Relaxed point defects in Cu2ZnGeTe4 (I-4)

Each is one defect in a periodic cell, named by the atoms that it adds and removes. Nearby atoms may have rearranged, and its site needn't be the most stable one. Unless it was free, the lattice is the bulk crystal's, which may come from another functional.

One interstitial K atom (Cu12Ge6KTe24Zn6, charge +1), loosely relaxed in r2SCAN:
49
Lattice="3.011 -9.0331 -5.9976 3.011 9.0331 -5.9976 9.0331 -3.011 5.9976" pbc="T T T"
Cu 6.151 -0.065 -11.86
Cu 6.063 -2.991 -8.959
Ge 8.928 0.105 -8.984
Cu 5.951 3.077 -8.867
Te 7.542 -1.547 -7.452
Te 4.556 -4.4 -7.439
Te 4.482 1.574 -7.412
Cu 3.016 -3.012 -5.967
Zn 5.994 -0.018 -5.982
Cu 9.045 2.899 -6.028
Zn 6.006 5.923 -6.034
Zn 5.97 -6.029 -5.934
Cu 9.009 -2.972 -5.939
Zn 12.014 0.004 -5.939
Cu 2.984 3.007 -5.946
Te 7.573 -4.505 -4.5
Te 13.639 -4.516 -4.46
Te 4.427 -1.507 -4.486
Te 10.485 -1.523 -4.478
Te 7.58 1.492 -4.516
Te 4.436 4.551 -4.528
Te 4.325 -7.392 -4.388
Ge 6.058 3.091 -3.082
Cu 9.038 -6.001 -3.015
Ge 5.997 -3.019 -3.002
Ge 12.071 -3 -2.972
Cu 2.986 0.002 -2.989
Cu 9.061 0.026 -3.008
Ge 12.128 2.914 -2.973
Cu 9.787 5.277 -2.265
Te 4.496 1.596 -1.606
Te 7.575 -7.492 -1.511
Te 10.578 -4.609 -1.5
Te 1.507 -1.485 -1.488
Te 7.568 -1.469 -1.535
Te 10.553 1.426 -1.467
Te 7.498 4.641 -1.463
Te 4.569 -4.601 -1.439
Te 10.706 -10.575 -1.244
Cu 6.213 0.324 -0.335
Zn 9.092 -3.089 -0.037
Zn 9.087 3.075 -0.04
Te 3.984 -0.888 0.882
Te 10.641 -7.562 1.501
Te 7.564 -4.748 1.474
Te 10.574 -1.507 1.512
Te 7.517 1.577 1.477
K 6.757 -1.705 1.722
Ge 9.11 0.056 3.071

One interstitial K atom (Cu12Ge6KTe24Zn6, charge -1), loosely relaxed in r2SCAN:
49
Lattice="3.011 -9.0331 -5.9976 3.011 9.0331 -5.9976 9.0331 -3.011 5.9976" pbc="T T T"
Cu 6 -0.05 -11.907
Cu 6.072 -2.974 -8.986
Ge 9.009 0.045 -8.958
Te 4.576 1.597 -7.56
Te 7.521 -1.532 -7.456
Te 4.727 -4.253 -7.252
Cu 3.076 3.024 -6.098
Zn 5.977 0.026 -5.993
Cu 8.978 3.007 -6.029
Zn 5.949 6.004 -6.039
Zn 6.087 -5.985 -5.9
Cu 3.032 -2.957 -5.888
Cu 8.982 -2.976 -5.949
Zn 11.972 -0.043 -5.931
Te 4.464 -7.534 -4.532
Te 13.597 -4.564 -4.483
Te 4.406 -1.413 -4.453
Te 7.554 1.535 -4.514
Te 4.41 4.52 -4.53
Te 7.633 -4.502 -4.423
Te 10.406 -1.507 -4.432
Cu 3.041 -5.998 -3.071
Ge 5.96 -3.011 -3.075
Ge 12.075 -3.001 -3.019
Cu 2.92 -0.013 -2.957
Cu 8.986 0.053 -2.97
Ge 5.954 3.01 -3.011
Ge 12.026 2.98 -2.989
Cu 8.985 -6.013 -2.928
Cu 8.938 5.882 -2.91
Te 10.659 -4.683 -1.566
Te 7.458 -1.461 -1.574
Te 4.486 -4.562 -1.507
Te 1.434 -1.436 -1.476
Te 4.372 1.502 -1.55
Te 10.501 1.457 -1.455
Te 7.402 4.585 -1.472
Te 7.52 -7.46 -1.444
Te 10.433 -10.68 -1.283
Zn 9.225 -3.102 -0.201
Cu 5.863 0.125 -0.123
Zn 8.959 3.063 -0.017
Te 10.787 -1.597 1.341
Te 7.475 -4.603 1.447
Te 7.322 1.696 1.41
Te 10.577 -7.516 1.468
Te 4.446 -1.483 1.462
K 7.61 -1.44 1.572
Ge 9.241 0.216 3.185

One interstitial K atom (Cu12Ge6KTe24Zn6, atomic moments summing to 0.7 μB), loosely relaxed in r2SCAN:
49
Lattice="3.011 -9.0331 -5.9976 3.011 9.0331 -5.9976 9.0331 -3.011 5.9976" pbc="T T T"
Cu 6.026 -0.033 -11.927
Cu 6.068 -2.974 -8.986
Ge 9.002 0.054 -8.962
Te 7.523 -1.52 -7.464
Te 4.537 1.582 -7.53
Te 4.664 -4.297 -7.315
Cu 3.054 3.026 -6.069
Cu 8.975 -2.963 -5.957
Zn 5.982 0.024 -5.994
Cu 8.981 2.998 -6.023
Zn 5.942 6.005 -6.041
Zn 6.053 -5.994 -5.92
Cu 3.029 -2.973 -5.902
Zn 11.986 -0.002 -5.947
Te 4.447 -7.519 -4.509
Te 7.596 -4.483 -4.454
Te 13.614 -4.542 -4.495
Te 10.438 -1.51 -4.469
Te 4.429 -1.449 -4.465
Te 7.555 1.53 -4.515
Te 4.415 4.52 -4.525
Cu 3.022 -6 -3.023
Cu 8.985 -5.996 -2.965
Ge 5.966 -3.013 -3.038
Ge 12.075 -3 -3.03
Cu 2.954 -0.011 -2.979
Cu 9.017 0.045 -3.006
Ge 5.971 3.017 -3.021
Ge 12.037 2.982 -2.986
Cu 8.904 5.892 -2.869
Te 10.648 -4.666 -1.564
Te 7.483 -1.443 -1.587
Te 7.515 -7.447 -1.463
Te 4.494 -4.562 -1.489
Te 1.45 -1.429 -1.489
Te 4.405 1.507 -1.542
Te 10.513 1.452 -1.47
Te 7.394 4.56 -1.431
Te 10.486 -10.634 -1.297
Zn 9.196 -3.111 -0.19
Cu 5.885 0.13 -0.108
Zn 9 3.049 -0.013
Te 10.741 -1.544 1.397
Te 10.589 -7.517 1.486
Te 7.464 -4.619 1.467
Te 4.428 -1.481 1.473
Te 7.39 1.658 1.454
K 7.553 -1.495 1.551
Ge 9.202 0.174 3.17
